Relaxed point defects in K4SbBi3O12 (P-1)

Each is one defect in a periodic cell, named by the atoms that it adds and removes. Nearby atoms may have rearranged, and its site needn't be the most stable one. Unless it was free, the lattice is the bulk crystal's, which may come from another functional.

Sb in place of one K atom (Bi12K15O48Sb5, charge +3, atomic moments summing to 0.8 μB), relaxed in r2SCAN:
80
Lattice="7.0831 -1.4655 -8.5881 7.0865 -8.7188 0.0064 -10.7042 -8.7322 -0.0121" pbc="T T T"
O 4.154 -17.946 -8.515
O 9.548 -13.537 -8.477
O 0.686 -13.536 -8.44
Sb 4.212 -9.212 -7.979
Bi 7.526 -13.662 -7.913
Sb 12.986 -9.443 -7.882
Bi 9.353 -4.874 -7.867
O 4.093 -7.231 -7.787
O 1.918 -16.256 -7.671
K 0.032 -9.147 -7.676
K 8.686 -9.145 -7.695
K 5.243 -4.686 -7.728
K 3.476 -13.362 -7.559
O 7.186 -11.591 -7.622
O -1.601 -11.515 -7.641
O 11.21 -10.091 -7.224
O 5.781 -14.568 -7.078
O 7.553 -5.748 -7.04
O 2.586 -9.632 -6.86
O 5.124 -9.366 -6.208
O -4.27 -9.686 -6.02
O -0.755 -13.914 -5.877
O 1.075 -5.266 -5.92
K 3.481 -6.093 -5.471
K 1.599 -15.011 -5.321
O 8.376 -8.185 -5.275
O 4.823 -3.791 -5.297
K 7.111 -10.754 -5.173
K -2.011 -10.641 -5.199
O -0.42 -8.256 -5.22
O 3.494 -11.992 -5.141
Bi -0.651 -6.147 -5.109
Bi 8.208 -6.112 -5.066
Bi 4.622 -1.678 -5.14
Bi 3.52 -9.872 -4.964
O -2.686 -6.245 -4.498
O 2.631 -1.824 -4.382
O 0.787 -17.217 -4.225
O -2.916 -12.975 -4.216
O -0.856 -4.276 -4.074
O 1.654 -10.219 -4.005
O 6.222 -6.581 -3.982
O 3.665 -8.028 -3.796
Bi 4.221 -13.095 -3.567
Bi -1.191 -17.326 -3.545
Bi -4.853 -12.938 -3.481
O -1.292 -15.242 -3.362
K 0.011 -12.58 -3.397
O -4.976 -10.862 -3.363
O 5.083 -10.101 -3.401
K -3.641 -8.413 -3.356
Bi 0.528 -8.621 -3.339
O 0.52 -6.564 -3.308
K 1.746 -4.079 -3.306
Sb 5.526 -8.194 -3.056
O 2.331 -13.765 -2.863
O 4.063 -5.065 -2.763
O -1.269 -9.48 -2.689
O 7.394 -8.913 -2.579
O -4.322 -13.201 -1.455
O -7.973 -9.046 -1.527
O -2.531 -4.252 -1.549
O 0.991 -9.063 -1.362
O 5.061 -7.511 -1.259
K 3.44 -10.003 -1.091
K -1.946 -14.259 -0.984
O -0.72 -11.629 -1.021
K -5.427 -9.856 -0.96
O -4.076 -7.373 -0.963
K -0.177 -5.388 -0.973
O 1.154 -2.793 -1.046
Bi -4.317 -5.272 -0.785
Sb -0.856 -9.662 -0.723
Bi 4.544 -5.255 -0.729
Sb 0.999 -0.849 -0.697
O -1.094 -7.726 -0.267
O -6.339 -5.402 -0.254
O 2.525 -5.378 -0.187
O -2.732 -9.665 -0.051
O -0.885 -1.041 -0.12

Sb in place of one K atom (Bi12K15O48Sb5, charge +1, atomic moments summing to 0.8 μB), loosely relaxed in r2SCAN:
80
Lattice="7.0831 -1.4655 -8.5881 7.0865 -8.7188 0.0064 -10.7042 -8.7322 -0.0121" pbc="T T T"
O 6.043 -9.208 -8.579
O 4.243 -17.933 -8.548
O 9.643 -13.534 -8.48
O 0.731 -13.513 -8.45
Sb 2.378 -18.125 -7.888
Bi -1.3 -13.608 -7.876
Bi 7.626 -13.644 -7.882
Sb 4.162 -9.3 -7.908
K 3.535 -13.396 -7.671
O 3.996 -7.323 -7.655
K 5.245 -4.717 -7.738
O 2.06 -16.197 -7.631
O 7.321 -11.556 -7.619
O -1.551 -11.511 -7.64
K -0.052 -9.082 -7.643
K 8.76 -9.143 -7.642
O 11.285 -10.009 -7.258
O 5.839 -14.492 -7.076
O 2.405 -9.912 -7.11
O 7.589 -5.7 -7.022
O -4.18 -9.712 -6.027
O 4.74 -9.505 -6.007
O -0.694 -13.914 -5.872
O 1.131 -5.277 -5.885
K 1.708 -14.878 -5.297
O 3.086 -12.351 -5.323
K 3.486 -6.283 -5.303
O 4.838 -3.801 -5.288
K -1.834 -10.605 -5.171
K 6.963 -10.609 -5.214
O -0.509 -8.143 -5.244
O 8.325 -8.117 -5.237
Bi 4.662 -1.662 -5.173
Bi 2.961 -10.253 -5.086
Bi -0.68 -6.054 -5.059
Bi 8.25 -6.027 -5.04
O -2.698 -6.129 -4.453
O 2.632 -1.778 -4.468
O 0.949 -10.487 -4.413
O 0.815 -17.172 -4.298
O -2.858 -12.871 -4.21
O 6.189 -12.847 -4.163
O 2.658 -8.419 -4.026
O 6.316 -6.395 -3.938
Bi -1.143 -17.308 -3.568
Bi 4.171 -12.907 -3.57
Bi -4.814 -12.898 -3.479
Bi 0.602 -8.616 -3.46
O -4.992 -10.822 -3.356
O 4.169 -10.79 -3.388
K -3.569 -8.37 -3.42
K 1.747 -4.05 -3.373
O -1.287 -15.225 -3.325
K -0.021 -12.682 -3.326
O 0.429 -6.53 -3.279
Sb 5.692 -8.106 -3.056
O 2.325 -13.676 -2.794
O 4.098 -5.045 -2.737
O -1.249 -9.353 -2.637
O 7.46 -8.998 -2.575
O -4.262 -13.159 -1.466
O -7.91 -9.046 -1.541
O -2.421 -4.463 -1.546
O 1.043 -8.981 -1.424
O 5.198 -7.418 -1.21
O 1.214 -2.798 -1.057
O -0.606 -11.584 -1.001
K 3.456 -9.891 -1.021
O -3.961 -7.392 -0.999
K -1.878 -14.198 -0.949
K -5.379 -9.809 -0.928
K -0.102 -5.489 -0.935
Bi -4.238 -5.297 -0.781
Sb -0.754 -9.606 -0.722
Bi 4.623 -5.243 -0.703
Sb 1.07 -0.858 -0.697
O -6.268 -5.4 -0.214
O -2.643 -9.696 -0.068
O 2.601 -5.393 -0.127
O -0.816 -1.016 -0.103

One interstitial K atom (Bi24K33O96Sb8, charge +1), relaxed in r2SCAN:
161
Lattice="-5.2742 10.1909 8.5909 8.8919 7.26 -8.5852 -8.8988 7.2466 -8.6037" pbc="T T T"
O -0.591 14.972 -14.657
O -2.282 12.238 -13.867
Bi -2.414 14.329 -13.702
O -2.65 16.25 -12.801
O 0.858 11.869 -12.682
Bi -1.162 11.751 -12.1
K 3.587 11.961 -11.877
O -1.284 13.859 -11.941
K -0.008 16.336 -11.838
O -2.981 10.963 -11.296
O -0.62 11.469 -10.081
O -4.184 15.759 -10.058
O 6.659 8.557 -9.58
K -7.062 10.525 -9.646
O -5.803 13.139 -9.583
O 3.051 13.163 -9.597
O -3.991 21.871 -9.575
O -2.16 8.554 -9.525
K 1.734 10.49 -9.501
K -1.764 14.846 -9.504
O -0.365 17.329 -9.518
K -5.325 19.227 -9.507
Bi -2.42 10.646 -9.28
Sb -5.968 15.127 -9.325
O 4.426 10.614 -8.74
O 0.986 15.009 -8.684
O -2.634 19.35 -8.702
O -8.217 8.246 -8.611
O -4.447 10.59 -8.649
O -6.288 16.969 -8.559
O 0.776 8.239 -8.542
O -2.666 12.618 -8.44
Sb 7.662 8.006 -7.95
Sb -1.095 8.085 -7.865
Bi 4.171 12.577 -7.868
Sb 0.694 16.845 -7.872
Bi -4.681 12.582 -7.85
Bi -2.902 21.308 -7.83
K -5.199 8.244 -7.666
K 0.047 12.744 -7.683
K 3.531 8.352 -7.647
O -1.3 10.054 -7.561
O -4.951 14.669 -7.639
K -3.521 17.089 -7.639
O -2.847 7.398 -7.117
O 5.954 7.354 -7.143
O 2.382 11.742 -7.06
O -1.075 16.183 -7.132
O -6.482 11.837 -6.966
O -4.705 20.488 -7.039
K -7.969 9.77 -6.487
O -0.549 7.818 -5.961
O -7.638 16.521 -6.002
O 1.246 16.544 -5.983
O 4.733 12.295 -5.85
O -4.069 12.337 -5.821
O -2.347 21.017 -5.811
O -2.213 4.996 -5.277
O -5.695 9.423 -5.262
O -9.277 13.695 -5.322
O -0.432 13.734 -5.298
K -8.871 19.926 -5.253
K 1.765 6.854 -5.173
O 3.116 9.361 -5.245
K -1.741 11.22 -5.231
K -10.782 11.31 -5.219
K -5.307 15.6 -5.193
O -3.985 18.075 -5.241
K -7.115 6.758 -5.111
Bi -2.364 7.084 -5.083
Bi -9.464 15.804 -5.137
Bi -0.585 15.831 -5.106
Bi 2.947 11.452 -5.04
Bi -4.15 20.161 -5.023
Bi -5.807 11.538 -4.941
O -4.396 6.943 -4.438
O 4.486 6.962 -4.425
O -7.853 11.293 -4.354
O 0.948 11.31 -4.402
O -2.596 15.678 -4.437
O -6.165 20.026 -4.407
O -9.739 17.689 -4.166
O 0.912 4.607 -4.081
O -2.635 8.976 -4.12
O 2.691 13.361 -4.125
O -0.855 17.725 -4.146
O -6.17 13.404 -4.038
Bi -1.11 4.491 -3.507
Bi -4.647 8.83 -3.475
Bi 4.235 8.863 -3.487
Bi -8.219 13.233 -3.514
Bi 0.676 13.24 -3.525
Bi -2.866 17.566 -3.476
K 0.083 9.072 -3.378
O -8.37 15.322 -3.359
K -7.028 17.789 -3.382
K 1.869 17.779 -3.399
K 3.609 4.755 -3.346
O -1.253 6.585 -3.312
O 4.116 10.957 -3.296
K -3.45 13.5 -3.273
K 5.368 13.479 -3.279
O 0.536 15.334 -3.348
O -3.012 19.659 -3.274
O -4.725 10.938 -3.227
O -2.948 3.733 -2.738
O -10.037 12.435 -2.74
O -1.138 12.445 -2.731
O 2.41 8.136 -2.624
O -6.512 8.16 -2.648
O -4.7 16.843 -2.616
O -0.593 4.157 -1.466
O -7.697 12.973 -1.488
O 1.213 12.954 -1.498
O -4.218 8.487 -1.439
O -11.3 17.23 -1.442
O -2.403 17.223 -1.439
K -1.774 7.649 -0.966
O -0.312 10.047 -0.962
O -4.003 14.605 -0.977
K -8.808 16.308 -0.979
K 0.004 16.291 -0.981
K -5.331 11.99 -0.881
Bi -2.444 3.406 -0.718
Sb -6.013 7.876 -0.725
Bi -0.596 12.135 -0.709
Bi -9.505 12.161 -0.694
Sb -13.086 16.579 -0.739
Sb -4.178 16.579 -0.708
O 1.04 7.747 -0.092
O -2.62 12.06 -0.117
O -6.063 16.441 -0.058
O 2.792 16.406 -0.131
O -6.321 9.724 0.027
O -2.681 5.369 0.144
O -9.769 14.126 0.166
O -0.859 14.09 0.161
Sb 0.725 9.575 0.703
Bi -2.882 14.025 0.748
K 0.031 5.596 0.838
K -7.034 14.206 0.932
K 1.827 14.182 0.938
O -1.411 2.727 1.04
O -5.005 7.404 0.958
K -3.527 9.805 0.955
O 0.526 11.538 1.017
O -8.371 11.559 1.018
O -3.164 16.118 0.978
O -12.114 16.156 0.977
O -1.051 8.89 1.435
O -4.688 13.212 1.554
O -2.319 13.717 2.764
K -8.868 12.706 3.346
K -5.325 8.322 3.399
O -3.973 10.796 3.35
Bi -4.117 12.89 3.561
O -2.572 8.386 4.147
O -6.122 12.76 4.203
Bi -2.846 10.284 5.101
O -2.959 12.378 5.29
O -4.684 9.569 5.954
